Relaxed point defects in AsS (P21/c)

Each is one defect in a periodic cell, named by the atoms that it adds and removes. Nearby atoms may have rearranged, and its site needn't be the most stable one. Unless it was free, the lattice is the bulk crystal's, which may come from another functional.

One interstitial H atom (As32HS32, charge +1), loosely relaxed in HSE06:
65
Lattice="7.1427 -9.9625 -0.0012 -7.1427 -9.9625 0.0012 6.5984 0 -11.1014" pbc="T T T"
As 11.543 -11.469 -11.092
As 1.532 -8.329 -10.945
S 8.782 -6.287 -10.357
S 8.734 -16.143 -10.311
S 6.414 -11.552 -10.161
S 6.454 -1.575 -10.204
As 4.896 -14.862 -10.106
As 4.901 -4.862 -10.135
S 4.498 -18.353 -9.353
S 2.953 -11.862 -9.435
S 10.146 -11.808 -9.384
S 4.478 -8.421 -9.354
As 6.696 -13.482 -9.05
As 6.746 -3.524 -9.122
As 3.409 -13.791 -8.393
As 3.472 -3.785 -8.374
As -0.693 -8.763 -8.277
As 6.445 -8.787 -8.282
As 3.165 -8.534 -7.522
As 10.325 -8.542 -7.53
S 5.324 -13.347 -7.27
S -0.231 -6.815 -7.286
S 6.9 -6.832 -7.3
S 5.424 -3.382 -7.303
S 3.462 -16.539 -6.475
As -2.1 -9.864 -6.509
As 5.023 -9.86 -6.507
S 3.448 -6.559 -6.5
S 8.226 -11.404 -6.391
S 1.175 -11.417 -6.302
As 5.511 -16.453 -5.58
As 5.494 -6.482 -5.598
As 1.109 -13.515 -5.483
As 1.092 -3.537 -5.538
S -1.618 -8.606 -4.78
S 5.497 -8.59 -4.783
As 8.723 -10.122 -4.691
As 1.617 -10.141 -4.573
S 3.146 -3.445 -4.647
S 3.135 -13.461 -4.492
S 1.249 -6.59 -3.855
S 1.345 -16.568 -3.782
S -0.299 -13.152 -3.787
S 6.86 -13.127 -3.812
As -3.699 -11.422 -3.655
As 3.436 -11.457 -3.48
As 7.317 -11.148 -2.887
As 0.145 -11.173 -2.823
As 3.183 -6.178 -2.751
As 3.16 -15.839 -2.693
As -0.122 -16.365 -2.068
As -0.082 -6.405 -2.055
S -4.997 -11.449 -1.808
S 2.074 -11.532 -1.693
S 3.619 -8.114 -1.712
S -3.617 -8.016 -1.661
As 1.59 -14.914 -0.957
S 0.173 -8.356 -0.969
As 1.748 -5.062 -1.021
S 0.147 -18.287 -0.926
S -2.164 -13.653 -0.775
S 4.958 -13.593 -0.783
H -2.61 -7.654 -0.843
As -2.211 -11.525 -0.009
As 2.204 -8.414 -0.009

One interstitial H atom (As32HS32, atomic moments summing to 0.5 μB), relaxed in HSE06:
65
Lattice="7.1427 -9.9625 -0.0012 -7.1427 -9.9625 0.0012 6.5984 0 -11.1014" pbc="T T T"
As 1.638 -8.397 -11.099
H 5.306 -8.284 -10.587
S 8.731 -6.381 -10.392
S 8.755 -16.233 -10.334
S 6.49 -11.654 -10.175
S 6.439 -1.637 -10.181
As 4.898 -14.938 -10.069
As 4.915 -4.956 -10.137
S 4.541 -8.521 -9.491
S 3.011 -11.873 -9.414
S 10.11 -11.911 -9.422
S 11.605 -8.466 -9.384
As 6.729 -13.581 -9.053
As 6.73 -3.585 -9.104
As 3.444 -13.794 -8.371
As 3.455 -3.879 -8.407
As -0.735 -8.821 -8.287
As 6.342 -8.888 -8.216
As 10.28 -8.559 -7.561
S 6.814 -6.852 -7.36
S 5.375 -13.371 -7.262
S -0.284 -6.849 -7.322
S 5.381 -3.432 -7.303
As 2.871 -8.68 -6.828
S 3.422 -16.545 -6.533
As -2.16 -9.877 -6.514
As 4.942 -9.881 -6.392
S 1.035 -11.344 -6.349
S 8.29 -11.321 -6.315
S 3.453 -6.6 -6.32
As 5.46 -16.46 -5.613
As 1.104 -13.437 -5.516
As 5.576 -6.533 -5.538
As 1.141 -3.473 -5.523
S -1.676 -8.604 -4.796
As 1.573 -10.006 -4.67
S 5.666 -8.611 -4.724
S 3.167 -13.298 -4.648
As 8.778 -10.07 -4.583
S 3.188 -3.405 -4.612
S 1.283 -6.502 -3.912
S 1.29 -16.522 -3.83
S -0.279 -13.173 -3.772
S 6.878 -13.095 -3.816
As -3.667 -11.41 -3.555
As 3.437 -11.317 -3.626
As 0.112 -11.189 -2.821
As 7.349 -11.146 -2.824
As 3.203 -6.129 -2.762
As 3.196 -16.083 -2.692
As -0.094 -16.361 -2.057
As -0.088 -6.384 -2.135
S 2.109 -11.501 -1.814
S 3.649 -8.093 -1.781
S -3.502 -8.062 -1.666
S 2.153 -1.57 -1.736
S 0.21 -8.396 -1.179
S 0.165 -18.309 -0.967
As 1.708 -15.001 -0.99
As 1.726 -5.09 -1.017
S -2.158 -3.721 -0.784
S -2.146 -13.728 -0.74
As 2.195 -8.473 -0.131
As -2.144 -11.589 0.001
As 4.942 -11.565 -0.003

One interstitial H atom (As32HS32, charge -1), loosely relaxed in HSE06:
65
Lattice="7.1427 -9.9625 -0.0012 -7.1427 -9.9625 0.0012 6.5984 0 -11.1014" pbc="T T T"
As 1.668 -8.362 -11.08
H 5.33 -8.263 -10.581
S 8.731 -6.417 -10.421
S 8.75 -16.19 -10.344
S 6.417 -1.643 -10.205
S 6.524 -11.696 -10.128
As 4.921 -4.961 -10.123
As 4.881 -14.953 -10.048
S 4.569 -8.528 -9.486
S 3.035 -11.877 -9.441
S 10.105 -11.938 -9.422
S 11.591 -8.476 -9.374
As 6.734 -3.574 -9.101
As 6.71 -13.62 -9.005
As 3.409 -13.789 -8.376
As 3.462 -3.897 -8.387
As -0.747 -8.842 -8.275
As 6.383 -8.87 -8.225
As 10.266 -8.546 -7.55
S 6.818 -6.827 -7.365
S -0.283 -6.87 -7.318
S 5.388 -3.411 -7.303
S 5.332 -13.41 -7.233
As 2.869 -8.826 -6.755
S 3.415 -16.526 -6.543
As -2.177 -9.867 -6.488
As 4.978 -9.905 -6.411
S 0.897 -11.284 -6.27
S 8.309 -11.347 -6.335
S 3.464 -6.672 -6.332
As 5.455 -16.445 -5.62
As 1.041 -13.383 -5.472
As 5.561 -6.547 -5.54
As 1.154 -3.491 -5.526
S -1.693 -8.578 -4.783
S 3.128 -13.197 -4.669
As 1.545 -9.873 -4.652
S 5.732 -8.627 -4.746
As 8.802 -10.078 -4.619
S 3.204 -3.417 -4.621
S 1.314 -6.45 -3.947
S 1.313 -16.57 -3.837
S 6.89 -13.077 -3.825
S -0.26 -13.292 -3.651
As -3.643 -11.416 -3.579
As 3.38 -11.201 -3.638
As 0.019 -11.26 -2.75
As 7.371 -11.125 -2.843
As 3.231 -6.126 -2.781
As 3.198 -16.06 -2.705
As -0.062 -6.349 -2.169
As -0.09 -16.377 -2.084
S -4.966 -11.522 -1.758
S 2.068 -11.468 -1.818
S 3.652 -8.103 -1.816
S -3.474 -8.019 -1.646
S 0.195 -8.379 -1.25
S 0.195 -18.305 -0.955
As 1.687 -14.98 -1.019
As 1.759 -5.091 -1.025
S -2.172 -3.747 -0.782
S -2.103 -13.752 -0.736
As 2.167 -8.507 -0.194
As -2.076 -11.598 -0.02
As 4.912 -11.585 -0.02
